Relaxed crystal structures

BaCuRuO5 (P42/mmc), relaxed in r2SCAN:
{"group": "P4_2/mmc", "cell": {"a": 5.66, "c": 7.525}, "sites": [["Ba", "2e", 0, 0, 0.25], ["Cu", "2c", 0, 0.5, 0], ["Ru", "2b", 0.5, 0.5, 0], ["O", "2f", 0.5, 0.5, 0.25], ["O", "8q", 0.2303, 0.2766, 0]]}

BaCoRuO5 (P42/mmc), relaxed in r2SCAN:
{"group": "P4_2/mmc", "cell": {"a": 5.676, "c": 7.514}, "sites": [["Ba", "2e", 0, 0, 0.25], ["Co", "2c", 0, 0.5, 0], ["Ru", "2b", 0.5, 0.5, 0], ["O", "2f", 0.5, 0.5, 0.25], ["O", "8q", 0.2296, 0.2797, 0]]}

BaRu2O7 (Ama2), relaxed in r2SCAN:
{"group": "Ama2", "cell": {"a": 7.566, "b": 8.295, "c": 8.429}, "sites": [["Ba", "4a", 0, 0, 0], ["Ru", "4b", 0.25, 0.0133, 0.493], ["Ru", "4b", 0.25, 0.2431, 0.2405], ["O", "4a", 0, 0, 0.4785], ["O", "4b", 0.25, 0.0132, 0.2459], ["O", "4b", 0.25, 0.2366, 0.498], ["O", "4b", 0.25, 0.2609, 0.0192], ["O", "4b", 0.25, 0.4909, 0.2121], ["O", "8c", 0.0265, 0.27, 0.2755]]}

Ba3CuRu2O9 (Cmcm), relaxed in r2SCAN:
{"group": "Cmcm", "cell": {"a": 5.844, "b": 9.897, "c": 14.173}, "sites": [["Ba", "4c", 0, 0.019, 0.25], ["Ba", "8f", 0, 0.3457, 0.0918], ["Cu", "4a", 0, 0, 0], ["Ru", "8f", 0, 0.3153, 0.653], ["O", "4c", 0, 0.535, 0.25], ["O", "8f", 0, 0.1431, 0.5916], ["O", "8g", 0.2262, 0.7584, 0.25], ["O", "16h", 0.2363, 0.3949, 0.5809]]}

BaCrRuH7 (P42/mmc), relaxed in r2SCAN:
{"group": "P4_2/mmc", "cell": {"a": 5.346, "c": 7.822}, "sites": [["Ba", "2e", 0, 0, 0.25], ["Ru", "2c", 0, 0.5, 0], ["Cr", "2b", 0.5, 0.5, 0], ["H", "2f", 0.5, 0.5, 0.25], ["H", "8q", 0.2376, 0.2791, 0], ["H", "4i", 0, 0.5, 0.2171]]}

BaMnRuH6 (P63mc), relaxed in r2SCAN:
{"group": "P6_3mc", "cell": {"a": 5.484, "c": 9.102}, "sites": [["Ba", "2b", "1/3", "2/3", 0], ["Mn", "2b", "1/3", "2/3", 0.3515], ["Ru", "2b", "1/3", "2/3", 0.6322], ["H", "6c", 0.1886, 0.8114, 0.5267], ["H", "6c", 0.4904, 0.5096, 0.7459]]}

BaMnRuH6 (Cc), relaxed in r2SCAN:
{"group": "Cc", "cell": {"a": 7.172, "b": 7.088, "c": 8.578, "beta": 109.3}, "sites": [["Ba", "4a", 0, 0.0949, 0], ["Mn", "4a", 0.0348, 0.4016, 0.6519], ["Ru", "4a", 0.3596, 0.168, 0.7938], ["H", "4a", 0.1038, 0.2991, 0.3386], ["H", "4a", 0.1066, 0.146, 0.7423], ["H", "4a", 0.3169, 0.402, 0.7289], ["H", "4a", 0.3439, 0.1081, 0.602], ["H", "4a", 0.3503, 0.2424, 0.9856], ["H", "4a", 0.4038, 0.0644, 0.3387]]}

BaCrRuH6 (Cc), relaxed in r2SCAN:
{"group": "Cc", "cell": {"a": 7.245, "b": 7.09, "c": 8.62, "beta": 111.85}, "sites": [["Ba", "4a", 0, 0.102, 0], ["Cr", "4a", 0.0347, 0.4144, 0.6557], ["Ru", "4a", 0.3619, 0.1567, 0.7874], ["H", "4a", 0.109, 0.3555, 0.3029], ["H", "4a", 0.1153, 0.1575, 0.7472], ["H", "4a", 0.3321, 0.3912, 0.7289], ["H", "4a", 0.3293, 0.1001, 0.5879], ["H", "4a", 0.3759, 0.2355, 0.9823], ["H", "4a", 0.3755, 0.08, 0.3195]]}

BaCrRuH6 (Cc), relaxed in r2SCANh:
{"group": "Cc", "cell": {"a": 7.252, "b": 7.083, "c": 8.62, "beta": 111.73}, "sites": [["Ba", "4a", 0, 0.1012, 0], ["Cr", "4a", 0.0327, 0.4149, 0.6549], ["Ru", "4a", 0.3603, 0.1572, 0.7869], ["H", "4a", 0.1075, 0.3553, 0.3042], ["H", "4a", 0.1148, 0.1565, 0.747], ["H", "4a", 0.3319, 0.3911, 0.7284], ["H", "4a", 0.3274, 0.1015, 0.5878], ["H", "4a", 0.3761, 0.2358, 0.9823], ["H", "4a", 0.3731, 0.0789, 0.3211]]}

Ba3Cr2MnRu3H18 (Cc), relaxed in r2SCAN:
{"group": "Cc", "cell": {"a": 7.236, "b": 7.09, "c": 25.857, "beta": 111.19}, "sites": [["Ba", "4a", 0, 0.0982, 0], ["Ba", "4a", 0.0029, 0.1043, 0.3339], ["Ba", "4a", 0.004, 0.0979, 0.666], ["Mn", "4a", 0.045, 0.4062, 0.2176], ["Cr", "4a", 0.0331, 0.42, 0.5526], ["Cr", "4a", 0.0403, 0.409, 0.8861], ["Ru", "4a", 0.3673, 0.1616, 0.2609], ["Ru", "4a", 0.3551, 0.1604, 0.5961], ["Ru", "4a", 0.3646, 0.151, 0.9296], ["H", "4a", 0.6105, 0.1667, 0.2673], ["H", "4a", 0.1187, 0.1511, 0.2495], ["H", "4a", 0.3338, 0.399, 0.2433], ["H", "4a", 0.3248, 0.1133, 0.1952], ["H", "4a", 0.3905, 0.2355, 0.3281], ["H", "4a", 0.3927, 0.9243, 0.2713], ["H", "4a", 0.6047, 0.1467, 0.6028], ["H", "4a", 0.1082, 0.1613, 0.5806], ["H", "4a", 0.3267, 0.3938, 0.5756], ["H", "4a", 0.3308, 0.1025, 0.5301], ["H", "4a", 0.3592, 0.238, 0.6598], ["H", "4a", 0.3682, 0.924, 0.6075], ["H", "4a", 0.6121, 0.1392, 0.9352], ["H", "4a", 0.1181, 0.1516, 0.9162], ["H", "4a", 0.336, 0.3858, 0.9105], ["H", "4a", 0.3357, 0.0944, 0.8633], ["H", "4a", 0.3769, 0.2289, 0.9945], ["H", "4a", 0.3774, 0.9142, 0.9398]]}

Ba2CrMnRu2H12 (Pc), relaxed in r2SCANh:
{"group": "Pc", "cell": {"a": 7.218, "b": 7.083, "c": 8.609, "beta": 110.39}, "sites": [["Ba", "2a", 0, 0.0996, 0], ["Ba", "2a", 0.491, 0.5959, 0.0011], ["Cr", "2a", 0.0232, 0.4103, 0.6556], ["Mn", "2a", 0.5358, 0.9072, 0.6545], ["Ru", "2a", 0.3527, 0.1627, 0.7875], ["Ru", "2a", 0.8548, 0.6593, 0.7898], ["H", "2a", 0.6003, 0.1711, 0.8268], ["H", "2a", 0.103, 0.1522, 0.7397], ["H", "2a", 0.3212, 0.3951, 0.7295], ["H", "2a", 0.3268, 0.1109, 0.5935], ["H", "2a", 0.353, 0.2362, 0.9817], ["H", "2a", 0.379, 0.9251, 0.8236], ["H", "2a", 0.0997, 0.6536, 0.8056], ["H", "2a", 0.6079, 0.652, 0.7514], ["H", "2a", 0.8248, 0.8967, 0.7311], ["H", "2a", 0.8246, 0.6018, 0.5921], ["H", "2a", 0.8665, 0.737, 0.9845], ["H", "2a", 0.8715, 0.4255, 0.8266]]}

BaCrRuH6 (P43), relaxed in r2SCAN:
{"group": "P4_3", "cell": {"a": 5.065, "c": 15.995}, "sites": [["Ba", "4a", 0.2076, 0.2134, 0.3063], ["Cr", "4a", 0.3328, 0.7268, 0.1344], ["Ru", "4a", 0.8045, 0.7163, 0.2002], ["H", "4a", 0.5443, 0.4915, 0.208], ["H", "4a", 0.0397, 0.9415, 0.1775], ["H", "4a", 0.039, 0.4846, 0.173], ["H", "4a", 0.6923, 0.7116, 0.1], ["H", "4a", 0.9581, 0.7217, 0.2975], ["H", "4a", 0.5781, 0.9589, 0.2157]]}

BaCoRuH6 (Cc), relaxed in r2SCANh:
{"group": "Cc", "cell": {"a": 7.052, "b": 6.961, "c": 8.648, "beta": 110.4}, "sites": [["Ba", "4a", 0, 0.0977, 0], ["Co", "4a", 0.0402, 0.4027, 0.6711], ["Ru", "4a", 0.3624, 0.154, 0.7836], ["H", "4a", 0.1106, 0.3399, 0.3059], ["H", "4a", 0.1049, 0.1543, 0.7438], ["H", "4a", 0.3155, 0.3938, 0.7298], ["H", "4a", 0.333, 0.1052, 0.5896], ["H", "4a", 0.388, 0.2191, 0.9891], ["H", "4a", 0.3965, 0.0879, 0.3151]]}

BaVRuH6 (Cc), relaxed in r2SCANh:
{"group": "Cc", "cell": {"a": 7.266, "b": 7.078, "c": 8.673, "beta": 110.19}, "sites": [["Ba", "4a", 0, 0.0961, 0], ["V", "4a", 0.0248, 0.409, 0.6692], ["Ru", "4a", 0.3521, 0.1608, 0.7837], ["H", "4a", 0.1003, 0.3556, 0.3179], ["H", "4a", 0.1046, 0.1583, 0.7419], ["H", "4a", 0.3259, 0.3957, 0.7318], ["H", "4a", 0.3251, 0.1126, 0.5878], ["H", "4a", 0.3684, 0.2287, 0.9831], ["H", "4a", 0.36, 0.0833, 0.3065]]}
